Relaxed structures from a DFT study of these cases:
- an As dangling bond (backed by one As, one Ga and one In) with added H near the interface of Al2O3 on As-terminated In0.5Ga0.5As(001)
- an As dangling bond (backed by one As, one Ga and one In) near the interface of Al2O3 on As-terminated In0.5Ga0.5As(001)

They can include metastable forms and reference structures, such as a clean host or a free molecule. Learned potentials proposed many of the starting structures, and made any amorphous part.

A periodic cell (Al58As56Ga24H4In24O81), relaxed in r2SCAN:
247
Lattice="11.849 0 0 0 11.7451 0 -0.5169 -0.4714 31.2563" pbc="T T T"
As 0.95 0.75 0.229
As 7.926 2.11 0.232
As 4.143 4.702 0.198
As 8.137 7.746 0.269
As 10.63 4.805 0.394
H 5.245 5.732 0.394
As 0.687 6.417 0.459
As 9.637 9.74 0.517
As 3.473 9.365 0.637
In 5.799 8.7 1.542
In 11.798 2.748 1.576
Ga 2.667 11.486 1.607
Ga 8.451 0.048 1.729
In 5.723 2.964 1.703
In 11.807 8.564 1.792
Ga 2.635 5.681 1.91
Ga 9.022 5.95 1.868
H 9.624 9.663 2.048
As 4.104 1.323 3.023
As 10.063 1.379 3.102
As 7.395 4.436 3.125
As 4.178 7.188 3.179
As 7.206 10.195 3.208
As 1.404 4.112 3.312
As 1.391 10.143 3.29
As 10.185 7.32 3.479
Ga 8.684 2.833 4.579
Ga 2.839 2.727 4.689
In 5.709 5.724 4.701
Ga 2.798 8.64 4.67
Ga 8.658 8.765 4.735
In 11.57 11.616 4.661
In 5.63 11.674 4.661
In 11.709 5.654 4.781
As 1.412 1.286 6.125
As 7.317 1.364 6.085
As 7.295 7.241 6.147
As 4.166 4.205 6.172
As 10.019 4.231 6.161
As 1.453 7.186 6.171
As 4.11 10.148 6.152
As 10.031 10.18 6.203
Ga 8.665 -0.085 7.604
In 11.673 2.777 7.598
Ga 2.793 5.703 7.607
Ga 8.669 5.757 7.598
In 5.721 8.704 7.643
In 11.662 8.658 7.617
Ga 2.748 11.582 7.632
In 5.762 2.772 7.656
As 4.136 1.3 9.102
As 10.056 1.333 9.07
As 1.405 4.268 9.07
As 7.325 4.298 9.099
As 4.132 7.178 9.069
As 10.037 7.204 9.086
As 1.399 10.125 9.108
As 7.329 10.187 9.09
Ga 2.773 2.802 10.531
Ga 8.718 2.823 10.519
In 11.619 5.702 10.546
Ga 2.765 8.617 10.543
In 5.747 -0.133 10.611
In 11.645 -0.133 10.555
In 5.697 5.737 10.584
Ga 8.686 8.708 10.556
As 1.38 1.382 11.993
As 7.363 1.409 12.019
As 1.36 7.167 12.005
As 7.301 7.228 12.011
As 4.172 10.047 11.996
As 10.069 10.161 12.046
As 4.118 4.237 12.058
As 10.07 4.207 12.051
Ga 2.785 -0.158 13.305
Ga 8.653 5.712 13.405
Ga 8.754 -0.019 13.481
Ga 2.668 5.668 13.484
In -0.192 8.653 13.51
In -0.171 2.789 13.605
In 5.79 2.841 13.56
In 5.745 8.64 13.602
As 4.133 1.244 14.79
As 1.422 10.25 14.821
As 4.001 7.11 14.936
As 9.965 7.139 14.874
As 7.409 10.274 14.892
As 10.122 1.337 15.146
As 1.384 4.247 15.143
As 7.315 4.42 15.058
Ga 8.779 8.781 16.314
Ga 2.846 8.857 16.274
In 5.619 -0.204 16.372
Ga 2.779 2.52 16.412
Ga 8.694 2.927 16.466
In 11.521 5.784 16.485
In -0.094 -0.234 16.622
In 5.516 5.719 16.582
As 0.751 7.973 17.504
As 6.58 7.973 17.511
H 8.42 0.322 17.735
As 2.118 0.583 17.791
As 7.315 1.363 17.767
As 4.557 3.51 17.76
As 10.636 9.461 17.931
As 4.663 9.6 17.867
As 9.983 4.51 18.244
H 1.075 7.681 18.956
Al 3.005 3.964 19.439
O 9.611 -0.234 19.741
O 1.404 4.677 19.75
O 6.878 5.904 19.823
Al -0.169 3.759 19.861
Al 6.919 7.854 19.906
O -0.001 1.972 19.969
Al 8.633 5.716 19.97
Al 1.574 1.068 20.085
Al 7.47 1.754 20.193
O 6.943 9.627 20.184
O 4.526 0.368 20.314
O 8.775 7.492 20.399
Al 10.406 1.058 20.502
O 9.139 2.343 20.522
Al 8.337 10.677 20.516
O 3.82 5.175 20.559
Al 5.633 10.837 20.625
O 2.743 2.511 20.656
O 6.105 2.809 20.705
Al 4.504 1.982 20.754
Al 5.475 5.758 20.876
O 7.134 0.178 20.955
Al 2.129 5.854 21.041
O 5.456 7.526 21.085
O 1.148 -0.108 21.288
O 2.636 7.531 21.409
O 11.145 3.882 21.587
O 8.742 4.968 21.601
O 0.386 6.405 21.598
Al 9.852 8.252 21.655
O -0.3 8.907 21.847
O 9.133 9.877 21.879
Al 9.341 3.335 22.015
Al 4.146 8.33 22.009
O 4.744 10.047 22.017
O 10.504 0.743 22.28
O 6.242 5.141 22.404
Al 1.084 7.865 22.393
Al 0.659 10.415 22.376
O 4.418 2.668 22.493
Al 6.184 3.34 22.46
O 1.984 4.771 22.498
O 7.801 2.561 22.645
Al 0.184 5.003 22.628
Al 2.712 3.203 22.731
Al 7.929 5.91 22.918
O 9.297 7.171 22.986
O 1.94 9.407 23.037
Al 9.742 10.852 23.223
Al 11.414 1.844 23.342
O 1.243 2.42 23.305
Al 4.805 10.985 23.581
O 5.899 0.755 23.739
O 10.107 3.006 23.673
O 4.11 7.726 23.714
O 11.418 10.738 23.827
O 8.482 0.029 24.015
Al 7.482 1.486 24.012
O 3.542 0.519 24.113
O 1.238 7.302 24.091
O 7.098 7.073 24.22
O 6.12 3.159 24.309
O 11.445 5.178 24.316
Al 4.642 1.948 24.427
O 8.319 4.864 24.381
O 6.148 10.022 24.379
O 9.068 9.446 24.529
O 3.228 3.302 24.607
Al 8.819 7.724 24.621
Al 2.59 8.572 24.563
Al 5.403 7.191 24.779
Al 9.962 4.298 24.901
O 3.777 9.972 24.851
O -0.033 1.404 25.024
Al 7.73 10.456 24.974
Al 6.686 4.631 25.105
Al 1.532 2.393 25.203
O 5.124 5.486 25.26
Al 0.826 6.077 25.323
Al -0.128 -0.287 25.411
Al 3.029 -0.294 25.669
O 7.906 1.666 25.807
Al 3.611 4.617 25.797
O 2.49 5.906 25.933
O 1.364 10.743 25.94
O 9.576 6.974 25.96
Al 5.331 9.853 25.996
O 0.989 3.696 26.226
O 2.465 1.306 26.276
O 4.949 1.971 26.254
O 5.338 8.093 26.312
O 2.244 8.438 26.321
O 9.865 3.456 26.448
O 10.32 0.029 26.496
Al 9.536 1.663 26.603
O 7.126 10.251 26.611
Al 6.564 2.329 26.762
O 6.829 4.093 26.75
O 0.307 6.699 26.912
O 4.426 11.118 26.879
Al 10.595 7.547 27.245
O 11.157 9.244 27.269
Al 1.149 9.554 27.347
O 3.523 3.854 27.439
Al 3.512 2.035 27.528
Al 2.165 6.981 27.471
Al 1.116 3.653 27.966
Al 5.223 7.619 28.047
Al 10.631 10.812 28.011
O 3.852 6.526 28.244
Al 9.701 3.705 28.305
Al 6.769 4.85 28.344
Al 7.702 10.019 28.283
O 9.388 1.93 28.374
O 6.906 2.021 28.426
O 6.608 6.585 28.416
O 8.425 8.471 28.408
O 0.475 11.123 28.382
O 1.861 2.13 28.607
Al 4.76 11.222 28.646
O 11.366 4.101 28.669
O 1.703 5.289 28.683
O 1.786 8.438 28.662
O 9.06 11.113 28.75
O 8.474 4.909 28.762
O 10.353 6.751 28.832
O 4.715 9.158 28.78
O 4.461 1.341 28.897
Al 3.633 4.888 28.964
O 6.553 11.177 29.022
Al 8.451 6.858 29.114
Al 8.01 0.81 29.214
O 5.431 4.103 29.207
O 2.985 11.037 29.18
Al 1.563 0.46 29.348
Al -0.063 5.735 29.308
Al 3.071 9.274 29.584
Al 5.675 2.361 29.698
